Relaxed structures from a DFT study of the reaction SiCl2(g) + CH3* → CH2(SiHCl2)* (insertion in a surface bond) at a surface Si atom at a step's edge on otherwise H-covered 4H-SiC(000-1) with bilayer steps

They can include metastable forms and reference structures, such as a clean host or a free molecule. Learned potentials proposed many of the starting structures, and made any amorphous part.

A slab (C81Cl2H74Si81), relaxed in r2SCAN+rVV10 with the first 96 atoms held:
238
Lattice="12.2996 0 0 0 21.3035 0 0 0 22.5" pbc="T T F"
H 0 0 6
H 3.075 0 6
H 6.15 0 6
H 9.225 0 6
H 1.537 2.663 6
H 4.612 2.663 6
H 7.687 2.663 6
H 10.762 2.663 6
H 0 5.326 6
H 3.075 5.326 6
H 6.15 5.326 6
H 9.225 5.326 6
H 1.537 7.989 6
H 4.612 7.989 6
H 7.687 7.989 6
H 10.762 7.989 6
H 0 10.652 6
H 3.075 10.652 6
H 6.15 10.652 6
H 9.225 10.652 6
H 1.537 13.315 6
H 4.612 13.315 6
H 7.687 13.315 6
H 10.762 13.315 6
H 0 15.978 6
H 3.075 15.978 6
H 6.15 15.978 6
H 9.225 15.978 6
H 1.537 18.641 6
H 4.612 18.641 6
H 7.687 18.641 6
H 10.762 18.641 6
Si 0 0 7.49
Si 3.075 0 7.49
Si 6.15 0 7.49
Si 9.225 0 7.49
Si 1.537 2.663 7.49
Si 4.612 2.663 7.49
Si 7.687 2.663 7.49
Si 10.762 2.663 7.49
Si 0 5.326 7.49
Si 3.075 5.326 7.49
Si 6.15 5.326 7.49
Si 9.225 5.326 7.49
Si 1.537 7.989 7.49
Si 4.612 7.989 7.49
Si 7.687 7.989 7.49
Si 10.762 7.989 7.49
Si 0 10.652 7.49
Si 3.075 10.652 7.49
Si 6.15 10.652 7.49
Si 9.225 10.652 7.49
Si 1.537 13.315 7.49
Si 4.612 13.315 7.49
Si 7.687 13.315 7.49
Si 10.762 13.315 7.49
Si 0 15.978 7.49
Si 3.075 15.978 7.49
Si 6.15 15.978 7.49
Si 9.225 15.978 7.49
Si 1.537 18.641 7.49
Si 4.612 18.641 7.49
Si 7.687 18.641 7.49
Si 10.762 18.641 7.49
C 0 1.775 8.117
C 3.075 1.775 8.117
C 6.15 1.775 8.117
C 9.225 1.775 8.117
C 1.537 4.438 8.117
C 4.612 4.438 8.117
C 7.687 4.438 8.117
C 10.762 4.438 8.117
C 0 7.101 8.117
C 3.075 7.101 8.117
C 6.15 7.101 8.117
C 9.225 7.101 8.117
C 1.537 9.764 8.117
C 4.612 9.764 8.117
C 7.687 9.764 8.117
C 10.762 9.764 8.117
C 0 12.427 8.117
C 3.075 12.427 8.117
C 6.15 12.427 8.117
C 9.225 12.427 8.117
C 1.537 15.09 8.117
C 4.612 15.09 8.117
C 7.687 15.09 8.117
C 10.762 15.09 8.117
C 0 17.753 8.117
C 3.075 17.753 8.117
C 6.15 17.753 8.117
C 9.225 17.753 8.117
C 1.537 20.416 8.117
C 4.612 20.416 8.117
C 7.687 20.416 8.117
C 10.762 20.416 8.117
Si 0 1.779 10.003
Si 3.074 1.779 10.002
Si 6.149 1.78 10.003
Si 9.225 1.778 10.003
Si 1.538 4.437 9.999
Si 4.609 4.435 9.996
Si 7.687 4.437 9.996
Si 10.762 4.44 9.999
Si 3.072 7.096 9.995
Si 6.15 7.098 10.003
Si 9.226 7.104 9.999
Si 12.297 7.104 9.999
Si 1.531 9.765 9.996
Si 4.627 9.756 10.007
Si 7.686 9.757 10.008
Si 10.76 9.766 9.996
Si -0.001 12.425 9.998
Si 3.077 12.423 9.998
Si 6.152 12.424 9.998
Si 9.224 12.425 9.998
Si 1.538 15.09 10.008
Si 4.613 15.09 10.008
Si 7.688 15.091 10.008
Si 10.762 15.091 10.008
Si 0 17.748 10.014
Si 3.076 17.748 10.014
Si 6.15 17.748 10.014
Si 9.225 17.748 10.014
Si 1.538 20.423 9.986
Si 4.612 20.424 9.987
Si 7.687 20.423 9.986
Si 10.762 20.423 9.986
C 1.537 0.888 10.591
C 4.612 0.889 10.591
C 7.687 0.889 10.591
C 10.762 0.889 10.591
C 0 3.555 10.592
C 3.073 3.552 10.588
C 6.149 3.556 10.592
C 9.225 3.554 10.591
C 1.535 6.217 10.584
C 4.605 6.212 10.571
C 7.691 6.212 10.575
C 10.762 6.216 10.583
C -0.001 8.88 10.624
C 3.074 8.871 10.634
C 9.228 8.876 10.63
C 1.538 11.534 10.631
C 4.615 11.531 10.63
C 7.687 11.534 10.629
C 10.762 11.537 10.629
C 0.001 14.196 10.628
C 3.076 14.194 10.629
C 6.15 14.195 10.629
C 9.225 14.197 10.628
C 0 19.537 10.567
C 3.075 19.537 10.567
C 6.15 19.537 10.567
C 9.225 19.538 10.567
C 6.154 8.858 10.664
C 1.538 16.867 10.663
C 4.613 16.867 10.664
C 7.687 16.868 10.664
C 10.763 16.868 10.663
H 1.539 0.885 11.692
H 4.611 0.886 11.692
H 7.687 0.884 11.692
H 10.763 0.884 11.692
H 0.004 3.56 11.694
H 3.075 3.56 11.689
H 6.144 3.561 11.693
H 9.223 3.557 11.692
H 1.523 6.19 11.684
H 4.58 6.179 11.667
H 7.7 6.186 11.671
H 10.763 6.201 11.682
H 0 19.584 11.661
H 3.075 19.584 11.661
H 6.15 19.585 11.661
H 9.225 19.585 11.661
Si 3.077 8.935 12.493
Si 9.235 8.887 12.51
Si 12.287 8.876 12.501
Si 1.536 11.525 12.52
Si 4.616 11.522 12.518
Si 7.694 11.527 12.519
Si 10.763 11.53 12.519
Si 0.002 14.181 12.516
Si 3.076 14.177 12.517
Si 6.15 14.177 12.517
Si 9.227 14.183 12.516
Si 6.171 8.846 12.568
Si 1.539 16.847 12.565
Si 4.613 16.846 12.565
Si 7.687 16.847 12.565
Si 10.764 16.849 12.564
H 9.269 7.487 13.032
H 12.265 7.473 13.003
H 3.007 7.452 13.08
C 1.533 9.732 13.126
C 4.615 9.735 13.128
C 7.703 9.761 13.122
C 10.768 9.756 13.118
C 0.003 12.404 13.118
C 3.077 12.398 13.116
C 6.152 12.399 13.117
C 9.228 12.412 13.115
C 1.54 15.054 13.115
C 4.613 15.052 13.115
C 7.687 15.054 13.115
C 10.765 15.057 13.114
H 5.526 6.464 13.28
C 0.002 17.605 13.313
C 3.076 17.603 13.314
C 6.15 17.603 13.314
C 9.225 17.604 13.313
H 0.005 18.696 13.305
H 3.078 18.693 13.305
H 6.148 18.694 13.306
H 9.224 18.694 13.306
H 7.237 6.801 13.545
C 6.24 7.241 13.54
Cl 3.681 4.825 14.183
H 1.542 9.74 14.225
H 4.585 9.75 14.227
H 10.77 9.749 14.217
H 7.72 9.765 14.222
H 0.001 12.411 14.218
H 3.078 12.404 14.217
H 6.152 12.406 14.218
H 9.226 12.416 14.216
H 1.539 15.042 14.216
H 4.613 15.04 14.216
H 7.689 15.042 14.215
H 10.764 15.044 14.215
H 0.001 17.302 14.369
H 3.076 17.3 14.369
H 6.15 17.299 14.37
H 9.225 17.3 14.369
Si 2.318 6.435 14.495
H 6.016 7.53 14.573
Cl 3.386 7.607 15.92

A slab (C81Cl2H74Si81), relaxed in r2SCAN+rVV10 with the first 96 atoms held:
238
Lattice="12.2996 0 0 0 21.3035 0 0 0 22.5" pbc="T T F"
H 0 0 6
H 3.075 0 6
H 6.15 0 6
H 9.225 0 6
H 1.537 2.663 6
H 4.612 2.663 6
H 7.687 2.663 6
H 10.762 2.663 6
H 0 5.326 6
H 3.075 5.326 6
H 6.15 5.326 6
H 9.225 5.326 6
H 1.537 7.989 6
H 4.612 7.989 6
H 7.687 7.989 6
H 10.762 7.989 6
H 0 10.652 6
H 3.075 10.652 6
H 6.15 10.652 6
H 9.225 10.652 6
H 1.537 13.315 6
H 4.612 13.315 6
H 7.687 13.315 6
H 10.762 13.315 6
H 0 15.978 6
H 3.075 15.978 6
H 6.15 15.978 6
H 9.225 15.978 6
H 1.537 18.641 6
H 4.612 18.641 6
H 7.687 18.641 6
H 10.762 18.641 6
Si 0 0 7.49
Si 3.075 0 7.49
Si 6.15 0 7.49
Si 9.225 0 7.49
Si 1.537 2.663 7.49
Si 4.612 2.663 7.49
Si 7.687 2.663 7.49
Si 10.762 2.663 7.49
Si 0 5.326 7.49
Si 3.075 5.326 7.49
Si 6.15 5.326 7.49
Si 9.225 5.326 7.49
Si 1.537 7.989 7.49
Si 4.612 7.989 7.49
Si 7.687 7.989 7.49
Si 10.762 7.989 7.49
Si 0 10.652 7.49
Si 3.075 10.652 7.49
Si 6.15 10.652 7.49
Si 9.225 10.652 7.49
Si 1.537 13.315 7.49
Si 4.612 13.315 7.49
Si 7.687 13.315 7.49
Si 10.762 13.315 7.49
Si 0 15.978 7.49
Si 3.075 15.978 7.49
Si 6.15 15.978 7.49
Si 9.225 15.978 7.49
Si 1.537 18.641 7.49
Si 4.612 18.641 7.49
Si 7.687 18.641 7.49
Si 10.762 18.641 7.49
C 0 1.775 8.117
C 3.075 1.775 8.117
C 6.15 1.775 8.117
C 9.225 1.775 8.117
C 1.537 4.438 8.117
C 4.612 4.438 8.117
C 7.687 4.438 8.117
C 10.762 4.438 8.117
C 0 7.101 8.117
C 3.075 7.101 8.117
C 6.15 7.101 8.117
C 9.225 7.101 8.117
C 1.537 9.764 8.117
C 4.612 9.764 8.117
C 7.687 9.764 8.117
C 10.762 9.764 8.117
C 0 12.427 8.117
C 3.075 12.427 8.117
C 6.15 12.427 8.117
C 9.225 12.427 8.117
C 1.537 15.09 8.117
C 4.612 15.09 8.117
C 7.687 15.09 8.117
C 10.762 15.09 8.117
C 0 17.753 8.117
C 3.075 17.753 8.117
C 6.15 17.753 8.117
C 9.225 17.753 8.117
C 1.537 20.416 8.117
C 4.612 20.416 8.117
C 7.687 20.416 8.117
C 10.762 20.416 8.117
Si 0 1.78 10.003
Si 3.073 1.779 10.004
Si 6.149 1.779 10.003
Si 9.225 1.779 10.003
Si 1.535 4.44 10
Si 4.609 4.436 9.996
Si 7.688 4.438 9.996
Si 10.763 4.441 10
Si 3.07 7.098 9.992
Si 6.151 7.098 10.003
Si 9.227 7.104 9.999
Si 12.297 7.105 9.998
Si 1.53 9.765 9.995
Si 4.625 9.755 10.006
Si 7.687 9.757 10.007
Si 10.762 9.765 9.997
Si -0.001 12.425 9.998
Si 3.077 12.422 9.998
Si 6.152 12.423 9.998
Si 9.225 12.424 9.998
Si 1.539 15.09 10.008
Si 4.613 15.089 10.008
Si 7.688 15.09 10.008
Si 10.762 15.091 10.008
Si 0.001 17.748 10.014
Si 3.075 17.748 10.014
Si 6.15 17.748 10.014
Si 9.225 17.748 10.014
Si 1.537 20.423 9.986
Si 4.612 20.423 9.986
Si 7.687 20.423 9.986
Si 10.762 20.423 9.986
C 1.537 0.889 10.591
C 4.612 0.89 10.591
C 7.687 0.889 10.591
C 10.762 0.889 10.591
C -0.001 3.555 10.592
C 3.072 3.555 10.593
C 6.149 3.556 10.591
C 9.225 3.554 10.591
C 1.534 6.219 10.578
C 4.604 6.213 10.57
C 7.691 6.212 10.577
C 10.763 6.217 10.583
C -0.001 8.879 10.626
C 3.073 8.873 10.63
C 9.228 8.877 10.63
C 1.538 11.534 10.631
C 4.615 11.529 10.631
C 7.688 11.534 10.629
C 10.763 11.537 10.629
C 0.001 14.196 10.629
C 3.076 14.193 10.629
C 6.15 14.194 10.629
C 9.225 14.197 10.628
C 0 19.537 10.567
C 3.075 19.537 10.567
C 6.15 19.537 10.567
C 9.225 19.537 10.567
C 6.154 8.857 10.664
C 1.538 16.867 10.664
C 4.613 16.866 10.664
C 7.687 16.867 10.663
C 10.763 16.868 10.663
H 1.537 0.886 11.692
H 4.611 0.885 11.692
H 7.687 0.884 11.692
H 10.763 0.884 11.692
H 0.005 3.564 11.694
H 3.071 3.56 11.695
H 6.147 3.56 11.693
H 9.225 3.558 11.693
H 1.514 6.194 11.676
H 4.577 6.18 11.666
H 7.702 6.186 11.673
H 10.768 6.2 11.683
H 0 19.585 11.661
H 3.075 19.584 11.661
H 6.15 19.584 11.661
H 9.225 19.584 11.661
Si 3.067 8.922 12.489
Si 9.237 8.888 12.509
Si 12.29 8.874 12.506
Si 1.538 11.524 12.521
Si 4.614 11.515 12.519
Si 7.694 11.526 12.519
Si 10.764 11.529 12.519
Si 0.003 14.179 12.517
Si 3.077 14.175 12.517
Si 6.15 14.174 12.517
Si 9.227 14.181 12.516
Si 6.172 8.845 12.567
Si 1.54 16.846 12.565
Si 4.613 16.844 12.565
Si 7.687 16.845 12.565
Si 10.764 16.848 12.564
H 3.035 7.414 13.026
H 9.274 7.487 13.03
H 12.273 7.478 13.015
C 1.533 9.733 13.126
C 4.61 9.723 13.128
C 7.704 9.76 13.122
C 10.769 9.756 13.118
C 0.003 12.404 13.118
C 3.078 12.396 13.117
C 6.15 12.395 13.118
C 9.228 12.411 13.115
C 1.541 15.052 13.115
C 4.613 15.05 13.115
C 7.687 15.052 13.115
C 10.765 15.056 13.114
H 5.65 6.4 13.209
C 0.002 17.604 13.313
C 3.077 17.602 13.314
C 6.15 17.602 13.314
C 9.225 17.602 13.313
H 0.005 18.694 13.304
H 3.078 18.693 13.304
H 6.149 18.692 13.304
H 9.223 18.692 13.304
C 6.266 7.233 13.539
H 7.294 6.878 13.621
H 1.544 9.73 14.224
H 4.578 9.738 14.226
H 10.769 9.748 14.217
H 7.722 9.764 14.222
H 0.001 12.41 14.218
H 3.078 12.403 14.218
H 6.152 12.403 14.218
H 9.227 12.415 14.216
H 1.54 15.04 14.216
H 4.613 15.039 14.216
H 7.688 15.04 14.215
H 10.764 15.043 14.215
Cl 1.143 5.28 14.261
Si 3.13 6.02 14.291
H 0.002 17.302 14.369
H 3.076 17.3 14.37
H 6.15 17.3 14.37
H 9.225 17.3 14.369
H 5.938 7.49 14.552
Cl 2.991 7.449 15.863

A slab (C81Cl2H74Si81), relaxed in r2SCAN+rVV10 with the first 96 atoms held:
238
Lattice="12.2996 0 0 0 21.3035 0 0 0 22.5" pbc="T T F"
H 0 0 6
H 3.075 0 6
H 6.15 0 6
H 9.225 0 6
H 1.537 2.663 6
H 4.612 2.663 6
H 7.687 2.663 6
H 10.762 2.663 6
H 0 5.326 6
H 3.075 5.326 6
H 6.15 5.326 6
H 9.225 5.326 6
H 1.537 7.989 6
H 4.612 7.989 6
H 7.687 7.989 6
H 10.762 7.989 6
H 0 10.652 6
H 3.075 10.652 6
H 6.15 10.652 6
H 9.225 10.652 6
H 1.537 13.315 6
H 4.612 13.315 6
H 7.687 13.315 6
H 10.762 13.315 6
H 0 15.978 6
H 3.075 15.978 6
H 6.15 15.978 6
H 9.225 15.978 6
H 1.537 18.641 6
H 4.612 18.641 6
H 7.687 18.641 6
H 10.762 18.641 6
Si 0 0 7.49
Si 3.075 0 7.49
Si 6.15 0 7.49
Si 9.225 0 7.49
Si 1.537 2.663 7.49
Si 4.612 2.663 7.49
Si 7.687 2.663 7.49
Si 10.762 2.663 7.49
Si 0 5.326 7.49
Si 3.075 5.326 7.49
Si 6.15 5.326 7.49
Si 9.225 5.326 7.49
Si 1.537 7.989 7.49
Si 4.612 7.989 7.49
Si 7.687 7.989 7.49
Si 10.762 7.989 7.49
Si 0 10.652 7.49
Si 3.075 10.652 7.49
Si 6.15 10.652 7.49
Si 9.225 10.652 7.49
Si 1.537 13.315 7.49
Si 4.612 13.315 7.49
Si 7.687 13.315 7.49
Si 10.762 13.315 7.49
Si 0 15.978 7.49
Si 3.075 15.978 7.49
Si 6.15 15.978 7.49
Si 9.225 15.978 7.49
Si 1.537 18.641 7.49
Si 4.612 18.641 7.49
Si 7.687 18.641 7.49
Si 10.762 18.641 7.49
C 0 1.775 8.117
C 3.075 1.775 8.117
C 6.15 1.775 8.117
C 9.225 1.775 8.117
C 1.537 4.438 8.117
C 4.612 4.438 8.117
C 7.687 4.438 8.117
C 10.762 4.438 8.117
C 0 7.101 8.117
C 3.075 7.101 8.117
C 6.15 7.101 8.117
C 9.225 7.101 8.117
C 1.537 9.764 8.117
C 4.612 9.764 8.117
C 7.687 9.764 8.117
C 10.762 9.764 8.117
C 0 12.427 8.117
C 3.075 12.427 8.117
C 6.15 12.427 8.117
C 9.225 12.427 8.117
C 1.537 15.09 8.117
C 4.612 15.09 8.117
C 7.687 15.09 8.117
C 10.762 15.09 8.117
C 0 17.753 8.117
C 3.075 17.753 8.117
C 6.15 17.753 8.117
C 9.225 17.753 8.117
C 1.537 20.416 8.117
C 4.612 20.416 8.117
C 7.687 20.416 8.117
C 10.762 20.416 8.117
Si 0 1.78 10.003
Si 3.074 1.779 10.003
Si 6.15 1.779 10.003
Si 9.226 1.778 10.003
Si 1.536 4.439 9.999
Si 4.611 4.437 9.998
Si 7.691 4.436 9.994
Si 10.764 4.44 10
Si 3.073 7.097 9.996
Si 6.154 7.099 10.004
Si 9.232 7.104 9.993
Si 12.298 7.105 9.998
Si 1.528 9.764 9.996
Si 4.622 9.755 10.007
Si 7.685 9.756 10.008
Si 10.759 9.764 9.998
Si 3.075 12.422 9.998
Si 6.15 12.423 9.998
Si 9.223 12.424 9.998
Si 12.297 12.425 9.998
Si 1.537 15.09 10.008
Si 4.612 15.09 10.008
Si 7.686 15.09 10.008
Si 10.761 15.091 10.008
Si 0 17.748 10.014
Si 3.075 17.748 10.014
Si 6.149 17.748 10.014
Si 9.224 17.748 10.014
Si 1.537 20.423 9.986
Si 4.612 20.423 9.986
Si 7.687 20.423 9.986
Si 10.762 20.423 9.986
C 1.537 0.889 10.591
C 4.612 0.89 10.591
C 7.687 0.889 10.591
C 10.763 0.889 10.591
C 0 3.555 10.592
C 3.074 3.555 10.592
C 6.151 3.556 10.591
C 9.227 3.553 10.591
C 1.536 6.219 10.577
C 4.611 6.214 10.583
C 7.7 6.212 10.566
C 10.765 6.217 10.583
C 3.07 8.873 10.632
C 9.225 8.875 10.631
C 12.297 8.878 10.627
C 1.536 11.534 10.63
C 4.612 11.529 10.631
C 7.685 11.534 10.627
C 10.76 11.536 10.629
C -0.001 14.196 10.628
C 3.075 14.194 10.628
C 6.148 14.194 10.629
C 9.223 14.196 10.628
C 0 19.537 10.567
C 3.075 19.537 10.567
C 6.15 19.537 10.567
C 9.225 19.537 10.567
C 6.151 8.857 10.664
C 1.537 16.867 10.663
C 4.612 16.867 10.664
C 7.686 16.867 10.664
C 10.761 16.868 10.663
H 1.537 0.886 11.692
H 4.612 0.885 11.692
H 7.687 0.884 11.692
H 10.763 0.885 11.692
H 0.006 3.563 11.692
H 3.07 3.559 11.694
H 6.149 3.559 11.693
H 9.226 3.557 11.692
H 1.513 6.193 11.674
H 4.602 6.183 11.682
H 7.75 6.193 11.659
H 10.768 6.201 11.683
H 0 19.585 11.661
H 3.075 19.585 11.661
H 6.15 19.585 11.661
H 9.225 19.585 11.661
Si 3.056 8.92 12.494
Si 9.223 8.88 12.511
Si 12.286 8.875 12.507
Si 1.532 11.527 12.519
Si 4.608 11.518 12.521
Si 7.688 11.526 12.516
Si 10.757 11.524 12.52
Si 3.073 14.177 12.517
Si 6.146 14.175 12.518
Si 9.223 14.18 12.516
Si 12.298 14.179 12.516
Si 6.159 8.846 12.567
Si 1.536 16.846 12.565
Si 4.611 16.845 12.565
Si 7.685 16.845 12.565
Si 10.761 16.848 12.564
H 6.539 6.328 13.038
H 2.988 7.419 13.037
H 9.223 7.479 13.038
H 12.281 7.48 13.019
C 1.525 9.741 13.124
C 4.6 9.728 13.131
C 10.758 9.748 13.119
C 7.692 9.76 13.118
C 3.072 12.4 13.117
C 6.145 12.397 13.118
C 9.223 12.408 13.115
C 12.296 12.403 13.117
C 1.536 15.053 13.115
C 4.61 15.052 13.115
C 7.684 15.052 13.115
C 10.761 15.055 13.114
C -0.001 17.604 13.313
C 3.074 17.602 13.313
C 6.148 17.603 13.313
C 9.223 17.603 13.313
H 0.001 18.695 13.303
H 3.074 18.693 13.302
H 6.147 18.693 13.302
H 9.22 18.693 13.303
C 6.173 7.223 13.534
H 5.17 6.989 13.894
Cl 0.987 5.174 14.176
H 1.534 9.738 14.223
H 4.572 9.741 14.231
H 10.762 9.743 14.218
H 7.709 9.767 14.218
H 3.071 12.407 14.217
H 6.15 12.404 14.218
H 9.22 12.412 14.215
H 12.297 12.408 14.217
H 1.536 15.041 14.215
H 4.61 15.04 14.216
H 7.686 15.04 14.216
H 10.761 15.042 14.215
Si 2.935 5.989 14.345
H 6.797 7.382 14.418
H -0.001 17.303 14.369
H 3.073 17.302 14.369
H 6.148 17.302 14.37
H 9.224 17.301 14.369
Cl 2.629 7.435 15.868
